Relaxed structures: Pmmn Ag3Sn(100) on P63/mmc AgAlO2(11-20)

2 cells of Ag3Sn(100) on 1 of AgAlO2(11-20), with [001] along [1-100]; the film is strained by +1.5% and −3.8% in the plane and +1.6% along its normal. The learned potential PET-MAD placed the film on the substrate, for up to three pairs of terminations. DFT then relaxed up to 6 Å on each side of the interface, with the rest of the substrate held and the rest of the film rigid, and the same atoms of each slab alone.

The interface (56 Ag, 26 Al, 52 O and 10 Sn atoms), relaxed in r2SCAN+rVV10:
144
Lattice="4.9696 0 0 0 12.2236 0 0 0 43.2" pbc="T T F"
Ag 3.475 3.053 6.628
Ag 1.503 9.163 6.63
O 3.514 0.934 6.691
O 3.511 5.17 6.695
O 1.46 7.045 6.692
O 1.459 11.281 6.698
Al 0.001 6.108 6.993
Al 0.001 12.221 6.994
Al 2.485 6.11 8.05
Al 2.485 12.222 8.048
Ag 0.902 3.055 8.126
Ag 4.072 9.167 8.125
O 0.892 0.98 8.212
O 0.891 5.129 8.213
O 4.079 7.09 8.211
O 4.079 11.242 8.213
O 3.331 0.947 9.593
Ag 3.35 3.056 9.576
O 3.33 5.163 9.595
O 1.64 7.058 9.593
Ag 1.623 9.167 9.575
O 1.639 11.276 9.594
Al 4.969 0 9.669
Al 4.969 6.112 9.669
Al 2.484 0.001 11.022
Ag 0.843 3.057 11.031
Al 2.485 6.112 11.023
Ag 4.129 9.168 11.031
O 0.833 0.955 11.058
O 0.832 5.155 11.058
O 4.137 7.067 11.058
O 4.136 11.268 11.059
Al 0 0 12.477
O 3.313 0.954 12.477
Ag 3.313 3.056 12.477
O 3.313 5.158 12.477
Al 0 6.112 12.477
O 1.657 7.065 12.477
Ag 1.657 9.168 12.477
O 1.657 11.27 12.477
Al 2.485 0 13.912
O 0.828 0.954 13.912
Ag 0.828 3.056 13.912
O 0.828 5.158 13.912
Al 2.485 6.112 13.912
O 4.141 7.065 13.912
Ag 4.141 9.168 13.912
O 4.141 11.27 13.912
Al 0 0 15.346
O 3.313 0.954 15.346
Ag 3.313 3.056 15.346
O 3.313 5.158 15.346
Al 0 6.112 15.346
O 1.657 7.065 15.346
Ag 1.657 9.168 15.346
O 1.657 11.27 15.346
Al 2.485 0 16.781
O 0.828 0.954 16.781
Ag 0.828 3.056 16.781
O 0.828 5.158 16.781
Al 2.485 6.112 16.781
O 4.141 7.065 16.781
Ag 4.141 9.168 16.781
O 4.141 11.27 16.781
Al 0 0 18.216
O 3.313 0.954 18.216
Ag 3.313 3.056 18.216
O 3.313 5.158 18.216
Al 0 6.112 18.216
O 1.657 7.065 18.216
Ag 1.657 9.168 18.216
O 1.657 11.27 18.216
O 0.832 0.955 19.641
O 0.832 5.157 19.641
O 4.136 7.065 19.641
O 4.136 11.27 19.641
Al 2.484 0 19.654
Ag 0.85 3.056 19.682
Al 2.484 6.112 19.653
Ag 4.118 9.168 19.682
Al 4.968 0 21.039
Al 4.968 6.112 21.039
O 3.32 0.953 21.097
O 3.32 5.16 21.097
O 1.647 7.064 21.094
O 1.647 11.271 21.094
Ag 3.369 3.056 21.171
Ag 1.598 9.168 21.17
O 0.848 0.982 22.484
O 0.848 5.13 22.484
Al 2.482 6.117 22.548
O 4.118 7.096 22.477
O 4.118 11.239 22.478
Al 2.482 12.219 22.548
Ag 0.938 3.056 22.609
Ag 4.03 9.168 22.61
Al 4.968 6.119 23.77
Al 4.969 12.217 23.77
O 3.417 0.877 23.97
O 3.417 5.235 23.97
O 1.547 7.007 23.962
O 1.547 11.329 23.962
Ag 4.05 3.056 24.639
Ag 0.903 9.168 24.662
Sn 2.493 0.001 25.848
Sn 2.493 6.111 25.849
Ag 0.179 1.471 26.645
Ag 0.178 4.642 26.645
Ag 4.817 7.533 26.641
Ag 4.817 10.803 26.642
Ag 2.547 9.168 26.801
Ag 2.584 3.057 26.887
Sn 0.724 9.168 28.969
Ag 3.279 1.433 29.087
Sn 0.729 3.056 29.081
Ag 3.28 4.679 29.089
Ag 0.757 6.138 29.074
Ag 3.241 7.622 29.133
Ag 3.242 10.713 29.135
Ag 0.757 12.197 29.074
Sn 2.493 0 31.526
Ag 4.942 1.535 31.525
Ag 2.488 3.056 31.526
Ag 4.946 4.576 31.526
Sn 2.493 6.112 31.526
Ag 4.942 7.647 31.525
Ag 2.488 9.168 31.526
Ag 4.946 10.688 31.526
Sn 0.713 3.057 33.949
Sn 0.713 9.169 33.949
Ag 0.774 0.002 33.956
Ag 3.234 1.478 33.97
Ag 3.232 4.634 33.969
Ag 0.774 6.113 33.956
Ag 3.234 7.589 33.97
Ag 3.232 10.746 33.969
Ag 0.009 1.505 36.341
Ag 2.51 3.056 36.338
Ag 0.009 4.608 36.338
Ag 0.009 7.617 36.341
Ag 2.51 9.168 36.338
Ag 0.009 10.719 36.338
Sn 2.519 0.004 36.602
Sn 2.519 6.115 36.602

The strained slab of Pmmn Ag3Sn(100) alone (30 Ag and 10 Sn atoms), relaxed in r2SCAN+rVV10:
40
Lattice="4.9696 0 0 0 12.2236 0 0 0 24" pbc="T T F"
Sn 2.514 6.111 7.019
Sn 2.514 12.222 7.019
Ag 0.016 1.512 7.136
Ag 0.017 4.597 7.137
Ag 0.016 7.625 7.136
Ag 0.016 10.709 7.136
Ag 2.527 3.055 7.159
Ag 2.527 9.167 7.159
Sn 0.735 3.054 9.535
Sn 0.735 9.166 9.535
Ag 3.256 1.49 9.557
Ag 3.256 4.619 9.559
Ag 0.774 6.111 9.569
Ag 3.256 7.602 9.557
Ag 3.256 10.73 9.559
Ag 0.774 12.222 9.569
Sn 2.503 -0.001 11.999
Ag 4.952 1.534 11.998
Ag 2.498 3.055 11.999
Ag 4.956 4.575 11.999
Sn 2.503 6.111 11.999
Ag 4.952 7.646 11.998
Ag 2.498 9.167 11.999
Ag 4.956 10.686 11.999
Ag 0.784 0 14.429
Ag 3.244 1.476 14.443
Sn 0.723 3.055 14.422
Ag 3.242 4.633 14.442
Ag 0.784 6.112 14.429
Ag 3.244 7.588 14.443
Sn 0.723 9.167 14.422
Ag 3.242 10.745 14.442
Ag 0.019 1.504 16.814
Ag 2.52 3.054 16.811
Ag 0.019 4.606 16.811
Ag 0.019 7.615 16.814
Ag 2.52 9.166 16.811
Ag 0.019 10.718 16.811
Sn 2.529 0.002 17.075
Sn 2.529 6.114 17.075
